Relaxed structures from a DFT study of one Ti atom on free-standing pristine graphene, at 6% biaxial tension

They can include metastable forms and reference structures, such as a clean host or a free molecule. Learned potentials proposed many of the starting structures, and made any amorphous part.

A slab (C72Ti), relaxed in r2SCAN+rVV10:
73
Lattice="15.6122 0 0 -7.8061 13.5206 0 0 0 14" pbc="T T F"
C 6.509 0.75 6.181
C 9.1 0.75 6.181
C 1.319 0.763 6.153
C 3.914 0.76 6.178
C 11.696 0.759 6.178
C 14.291 0.762 6.155
C -0.001 1.525 6.153
C 2.626 1.518 6.177
C 5.207 1.506 6.18
C 7.805 1.501 6.181
C 10.402 1.507 6.18
C 12.984 1.517 6.178
C -0.001 3.034 6.177
C 2.613 3.011 6.178
C 5.206 3.007 6.18
C 7.805 3.008 6.181
C 10.404 3.006 6.18
C 12.996 3.011 6.178
C -1.301 3.77 6.177
C 1.299 3.77 6.178
C 3.907 3.759 6.18
C 6.507 3.758 6.181
C 9.102 3.758 6.181
C 11.702 3.758 6.18
C -1.301 5.263 6.18
C 1.299 5.264 6.18
C 3.904 5.264 6.181
C 6.506 5.257 6.181
C 9.103 5.256 6.181
C 11.706 5.264 6.181
C -2.607 6.014 6.181
C -0.001 6.013 6.18
C 2.604 6.014 6.181
C 5.201 6.01 6.181
C 7.804 6.006 6.181
C 10.408 6.01 6.181
C -2.604 7.511 6.181
C -0.001 7.515 6.181
C 2.602 7.511 6.181
C 5.199 7.507 6.181
C 7.804 7.507 6.18
C 10.411 7.507 6.181
C -3.903 8.257 6.181
C -1.3 8.264 6.181
C 1.297 8.264 6.181
C 3.9 8.257 6.181
C 6.504 8.256 6.18
C 9.105 8.257 6.18
C -3.899 9.763 6.18
C -1.298 9.762 6.181
C 1.297 9.763 6.181
C 3.896 9.762 6.18
C 6.504 9.751 6.177
C 9.105 9.75 6.178
C -5.193 10.51 6.178
C -2.6 10.514 6.18
C -0.002 10.513 6.181
C 2.597 10.514 6.18
C 5.19 10.509 6.177
C 7.804 10.487 6.177
C -5.18 12.004 6.178
C -2.599 12.014 6.18
C -0.001 12.02 6.181
C 2.597 12.015 6.18
C 5.178 12.003 6.177
C 7.804 11.996 6.153
C -6.488 12.759 6.156
C -3.893 12.762 6.178
C -1.297 12.771 6.181
C 1.294 12.771 6.181
C 3.89 12.761 6.177
C 6.485 12.758 6.152
Ti 15.61 0 7.848

A slab (C72Ti, net moment 2 μB), relaxed in r2SCAN+rVV10:
73
Lattice="15.6122 0 0 -7.8061 13.5206 0 0 0 14" pbc="T T F"
C 1.343 0.726 6.178
C 3.924 0.737 6.179
C 6.522 0.742 6.18
C 9.12 0.737 6.179
C 11.701 0.726 6.176
C 14.327 0.719 6.152
C 0.035 1.481 6.155
C 2.63 1.484 6.178
C 5.226 1.494 6.18
C 7.817 1.494 6.18
C 10.413 1.484 6.177
C 13.008 1.48 6.153
C 0.035 3.006 6.153
C 2.631 3.003 6.177
C 5.226 2.993 6.18
C 7.817 2.993 6.18
C 10.413 3.002 6.178
C 13.008 3.006 6.156
C 3.923 3.749 6.179
C 6.521 3.744 6.18
C 9.119 3.75 6.179
C -1.284 3.768 6.152
C 1.342 3.761 6.176
C 11.7 3.76 6.178
C 9.121 5.25 6.18
C -1.284 5.277 6.176
C 1.33 5.255 6.176
C 3.923 5.25 6.179
C 6.522 5.251 6.18
C 11.713 5.254 6.178
C -2.584 6.014 6.177
C 0.016 6.013 6.176
C 2.624 6.002 6.178
C 5.224 6.001 6.18
C 7.818 6.002 6.18
C 10.419 6.001 6.179
C -2.584 7.506 6.179
C 0.016 7.507 6.178
C 2.62 7.507 6.179
C 5.223 7.5 6.18
C 7.82 7.5 6.18
C 10.423 7.507 6.18
C 6.521 8.249 6.18
C -3.891 8.257 6.18
C -1.284 8.256 6.179
C 1.321 8.257 6.179
C 3.918 8.253 6.179
C 9.125 8.253 6.18
C -3.887 9.754 6.18
C -1.284 9.758 6.18
C 1.319 9.754 6.179
C 3.916 9.75 6.179
C 6.521 9.751 6.179
C 9.128 9.75 6.18
C -5.186 10.5 6.18
C -2.583 10.507 6.18
C 0.014 10.507 6.18
C 2.617 10.5 6.179
C 5.221 10.5 6.178
C 7.822 10.501 6.179
C -5.182 12.006 6.179
C -2.581 12.005 6.18
C 0.014 12.006 6.18
C 2.613 12.005 6.178
C 5.221 11.994 6.176
C 7.822 11.993 6.177
C 6.521 12.73 6.176
C -6.476 12.753 6.178
C -3.884 12.757 6.18
C -1.285 12.756 6.18
C 1.314 12.757 6.179
C 3.907 12.752 6.176
Ti -1.284 2.243 7.848

A slab (C72Ti), relaxed in r2SCAN+rVV10:
73
Lattice="15.6122 0 0 -7.8061 13.5206 0 0 0 14" pbc="T T F"
C 1.29 0.714 6.151
C 3.918 0.722 6.177
C 6.5 0.732 6.179
C 9.097 0.737 6.18
C 11.695 0.732 6.178
C 14.276 0.721 6.176
C -0.029 1.475 6.152
C 2.61 1.477 6.155
C 5.205 1.479 6.178
C 7.801 1.488 6.18
C 10.392 1.488 6.18
C 12.988 1.479 6.177
C -0.028 3 6.155
C 2.611 3.001 6.153
C 5.206 2.997 6.177
C 7.802 2.988 6.18
C 10.393 2.988 6.179
C 12.989 2.997 6.177
C 6.499 3.744 6.179
C 9.097 3.739 6.18
C 11.695 3.744 6.179
C -1.336 3.755 6.177
C 1.292 3.763 6.153
C 3.917 3.755 6.177
C -1.324 5.249 6.178
C 3.905 5.25 6.177
C 6.498 5.245 6.179
C 9.097 5.245 6.18
C 11.696 5.244 6.179
C 1.292 5.271 6.177
C -2.618 5.996 6.179
C -0.009 6.008 6.177
C 2.592 6.008 6.177
C 5.199 5.997 6.179
C 7.799 5.996 6.18
C 10.394 5.996 6.18
C -2.614 7.501 6.18
C -0.009 7.501 6.179
C 2.591 7.502 6.179
C 5.196 7.502 6.18
C 7.798 7.495 6.18
C 10.396 7.494 6.18
C -3.912 8.248 6.18
C 6.493 8.248 6.18
C 9.096 8.244 6.18
C -1.315 8.251 6.18
C 1.291 8.251 6.179
C 3.897 8.252 6.18
C -3.909 9.745 6.179
C -1.312 9.749 6.18
C 3.894 9.749 6.18
C 6.491 9.745 6.179
C 9.096 9.745 6.179
C 1.291 9.753 6.18
C -5.216 10.496 6.178
C -2.611 10.495 6.179
C -0.008 10.502 6.18
C 2.59 10.502 6.18
C 5.192 10.495 6.179
C 7.796 10.495 6.178
C -5.215 11.988 6.176
C -2.607 12.001 6.179
C -0.006 12 6.18
C 2.589 12.001 6.18
C 5.188 12 6.178
C 7.797 11.989 6.176
C -6.516 12.725 6.175
C -3.901 12.748 6.177
C 6.482 12.748 6.176
C -1.308 12.752 6.179
C 1.291 12.751 6.18
C 3.89 12.752 6.179
Ti 1.289 2.235 7.849

A slab (C72Ti, net moment 2 μB), relaxed in r2SCAN+rVV10:
73
Lattice="15.6122 0 0 -7.8061 13.5206 0 0 0 14" pbc="T T F"
Ti -7.703 13.34 6.291
C 8.179 11.505 6.831
C -6.249 12.188 6.83
C 7.915 10.251 7.387
C -5.031 11.79 7.387
C 1.187 1.063 7.483
C 6.54 9.692 7.543
C -3.859 12.702 7.543
C 6.29 13.023 7.482
C 3.859 0.73 7.557
C 6.468 0.742 7.647
C 14.134 0.922 7.605
C 5.147 1.485 7.622
C 2.533 1.59 7.579
C -0.062 1.74 7.606
C 6.509 8.219 7.64
C 3.927 8.289 7.647
C 9.194 9.571 7.581
C 3.945 9.805 7.622
C -5.082 10.343 7.581
C 5.242 10.543 7.556
C -2.569 11.992 7.64
C 5.16 12.12 7.578
C 9.059 0.771 7.677
C 11.632 0.822 7.683
C 7.76 1.507 7.667
C 10.342 1.542 7.688
C 12.89 1.644 7.681
C 5.16 3.008 7.651
C 7.762 3 7.674
C 10.354 3.029 7.697
C 2.576 3.082 7.663
C 12.935 3.108 7.703
C -0.064 3.178 7.682
C 6.462 3.747 7.668
C 3.881 3.794 7.664
C 9.063 3.754 7.689
C 11.659 3.806 7.708
C -1.355 3.871 7.704
C 1.277 3.857 7.684
C 6.477 5.241 7.674
C 9.083 5.236 7.694
C -1.321 5.325 7.708
C 1.298 5.334 7.689
C 3.894 5.287 7.672
C 11.692 5.272 7.709
C -2.607 6.03 7.709
C 5.192 6.01 7.67
C 7.79 5.974 7.682
C 10.403 5.978 7.705
C 0.004 6.068 7.697
C 2.607 6.06 7.677
C 7.814 7.446 7.669
C 10.44 7.433 7.709
C -2.574 7.498 7.705
C 0.022 7.547 7.689
C 5.204 7.505 7.657
C 2.62 7.553 7.667
C 9.154 8.136 7.681
C -3.853 8.195 7.709
C -1.273 8.272 7.694
C 1.325 8.298 7.674
C -3.819 9.66 7.681
C -1.265 9.76 7.682
C 1.328 9.796 7.667
C -2.552 10.475 7.669
C 0.027 10.531 7.674
C 2.619 10.555 7.651
C 0.004 12.027 7.67
C 2.579 12.055 7.663
C -1.298 12.766 7.657
C 1.278 12.791 7.671
C 3.847 12.83 7.661
